Relaxed structures: P-421m BaS3(001) on Fd-3m C(100)

1 cell of BaS3(001) on 8 of C(100), with [100] along [001]; the film is strained by +3.6% and +3.6% in the plane and −2.1% along its normal. The learned potential PET-MAD placed the film on the substrate, for up to three pairs of terminations. DFT then relaxed up to 6 Å on each side of the interface, with the rest of the substrate held and the rest of the film rigid, and the same atoms of each slab alone.

The interface (10 Ba, 128 C, 16 H and 30 S atoms), relaxed in r2SCAN+rVV10:
184
Lattice="5.0329 5.0329 0 -5.0329 5.0329 0 0 0 50.4" pbc="T T F"
H -0.246 1.26 7.473
H -2.762 3.776 7.473
H -0.246 3.776 7.473
H 2.271 3.776 7.473
H -2.762 6.293 7.473
H -0.246 6.293 7.473
H 2.271 6.293 7.473
H -0.246 8.809 7.473
H 1.155 1.256 8.238
H -1.362 3.772 8.238
H 1.155 3.772 8.238
H 3.671 3.772 8.238
H -1.362 6.288 8.238
H 1.155 6.288 8.238
H 3.671 6.288 8.238
H 1.154 8.805 8.238
C 0.149 1.259 8.49
C -2.368 3.776 8.49
C 0.149 3.776 8.49
C 2.665 3.776 8.49
C -2.368 6.292 8.49
C 0.148 6.292 8.49
C 2.665 6.292 8.49
C 0.148 8.808 8.49
C -0.005 2.517 9.325
C 2.511 2.517 9.325
C -2.522 5.034 9.325
C -0.005 5.034 9.325
C 2.511 5.034 9.325
C 5.028 5.034 9.325
C -0.005 7.55 9.325
C 2.511 7.55 9.325
C -1.26 2.517 10.224
C 1.257 2.517 10.224
C -3.776 5.033 10.224
C -1.26 5.033 10.224
C 1.256 5.033 10.224
C 3.773 5.033 10.224
C -1.26 7.55 10.224
C 1.256 7.55 10.224
C -1.258 1.258 11.108
C 1.259 1.258 11.108
C -3.774 3.775 11.108
C -1.258 3.775 11.108
C 1.259 3.775 11.108
C 3.775 3.774 11.108
C -1.258 6.291 11.108
C 1.259 6.291 11.108
C 0 1.258 11.996
C -2.517 3.774 11.996
C 0 3.774 11.996
C 2.516 3.774 11.996
C -2.517 6.291 11.996
C 0 6.291 11.996
C 2.516 6.291 11.996
C 0 8.807 11.996
C 0 0 12.882
C -2.517 2.517 12.882
C 0 2.517 12.882
C 2.517 2.517 12.882
C -2.517 5.033 12.882
C 0 5.033 12.882
C 2.517 5.033 12.882
C 0 7.549 12.882
C -1.258 2.517 13.771
C 1.258 2.517 13.771
C -3.775 5.033 13.771
C -1.258 5.033 13.771
C 1.258 5.033 13.771
C 3.775 5.033 13.771
C -1.258 7.549 13.771
C 1.258 7.549 13.771
C -1.258 1.258 14.661
C 1.258 1.258 14.661
C -3.775 3.775 14.661
C -1.258 3.775 14.661
C 1.258 3.775 14.661
C 3.775 3.775 14.661
C -1.258 6.291 14.661
C 1.258 6.291 14.661
C 0 1.258 15.551
C -2.517 3.775 15.551
C 0 3.775 15.551
C 2.517 3.775 15.551
C -2.517 6.291 15.551
C 0 6.291 15.551
C 2.517 6.291 15.551
C 0 8.808 15.551
C 0 0 16.44
C -2.517 2.517 16.44
C 0 2.517 16.44
C 2.517 2.517 16.44
C -2.517 5.033 16.44
C 0 5.033 16.44
C 2.517 5.033 16.44
C 0 7.549 16.44
C -1.258 2.517 17.33
C 1.258 2.517 17.33
C -3.775 5.033 17.33
C -1.258 5.033 17.33
C 1.258 5.033 17.33
C 3.775 5.033 17.33
C -1.258 7.549 17.33
C 1.258 7.549 17.33
C -3.763 3.775 18.216
C -1.268 3.779 18.221
C 1.271 3.777 18.219
C 3.763 3.774 18.218
C -3.76 6.286 18.217
C -1.267 6.291 18.222
C 1.268 6.293 18.221
C 3.763 6.287 18.22
C 0.005 1.25 19.05
C 0.001 8.8 19.045
C 0.004 3.784 19.053
C 0 6.3 19.057
C -2.515 3.781 19.172
C 2.514 3.771 19.174
C -2.519 6.293 19.175
C 2.517 6.294 19.174
C 0.002 2.515 19.876
C -0.002 5.059 19.903
C -0.016 7.557 19.903
C -0.001 10.037 19.89
C -2.517 2.525 20.105
C -2.51 5.036 20.12
C 2.513 5.035 20.11
C -2.517 7.544 20.114
C -1.169 2.518 20.924
C 1.17 2.519 20.929
C -3.866 5.016 20.923
C 3.859 5.016 20.904
C -1.16 5.064 20.936
C 1.172 5.056 20.931
C -1.172 7.535 20.905
C 1.156 7.561 20.877
C -0.696 1.247 21.585
C 0.698 1.252 21.615
C -0.696 3.784 21.613
C 0.69 3.785 21.601
C 0.772 6.332 21.699
C -0.875 8.794 21.72
C 0.797 8.792 21.714
C -0.831 6.306 21.769
S 3.264 3.692 23.282
S 1.678 6.561 23.338
S -3.503 3.655 23.364
Ba -1.145 5.978 24.609
Ba -0.784 0.897 24.971
S 1.457 3.319 25.774
S 1.479 5.126 26.793
S 1.546 1.564 26.906
S -1.796 3.361 26.859
S -0.255 8.386 26.925
S 1.506 8.366 28.034
Ba -1.009 5.851 28.892
Ba 4.025 5.852 28.894
S 1.507 3.337 29.73
S 1.529 1.569 30.839
S 1.493 5.106 30.84
S -1.754 3.353 31.02
S -0.259 8.35 31.02
S 1.51 8.372 32.126
Ba -1.009 5.851 32.968
Ba 4.025 5.852 32.97
S 1.507 3.337 33.806
S 1.529 1.569 34.915
S 1.493 5.106 34.916
S -1.754 3.353 35.096
S -0.259 8.35 35.096
S 1.51 8.372 36.202
Ba -1.009 5.851 37.044
Ba 4.025 5.852 37.047
S 1.507 3.336 37.859
S 1.509 1.555 38.96
S 1.512 5.117 38.962
S -1.751 3.333 39.268
S -0.261 8.372 39.276
S 1.513 8.376 40.362
Ba -1.003 5.855 41.174
Ba 4.034 5.854 41.179
S 1.511 3.338 41.76
S 1.52 1.621 42.933
S 1.515 5.058 42.926

The strained slab of P-421m BaS3(001) alone (10 Ba and 30 S atoms), relaxed in r2SCAN+rVV10:
40
Lattice="5.0329 5.0329 0 -5.0329 5.0329 0 0 0 33.6" pbc="T T F"
S -1.752 3.316 6.873
S -0.164 8.348 6.87
S 1.557 8.349 8.051
Ba -0.957 5.833 8.583
Ba 4.077 5.83 8.582
S 1.56 3.311 9.417
S 1.56 5.085 10.508
S -3.474 6.571 10.509
S -1.704 3.309 10.833
S -0.213 8.346 10.835
S 1.559 8.344 11.946
Ba -0.96 5.825 12.724
Ba 4.074 5.826 12.726
S 1.556 3.311 13.562
S 1.541 5.08 14.672
S -3.456 6.576 14.671
S -1.706 3.327 14.852
S -0.21 8.324 14.852
S 1.558 8.347 15.958
Ba -0.96 5.825 16.8
Ba 4.074 5.826 16.802
S 1.556 3.311 17.639
S 1.541 5.08 18.748
S -3.456 6.576 18.747
S -1.706 3.327 18.928
S -0.21 8.324 18.928
S 1.558 8.347 20.034
Ba -0.96 5.825 20.876
Ba 4.074 5.826 20.878
S 1.555 3.311 21.691
S 1.56 5.092 22.794
S -3.475 6.562 22.792
S -1.703 3.308 23.1
S -0.213 8.346 23.108
S 1.562 8.35 24.194
Ba -0.954 5.829 25.006
Ba 4.082 5.828 25.011
S 1.559 3.312 25.592
S 1.569 1.595 26.765
S 1.564 5.033 26.758
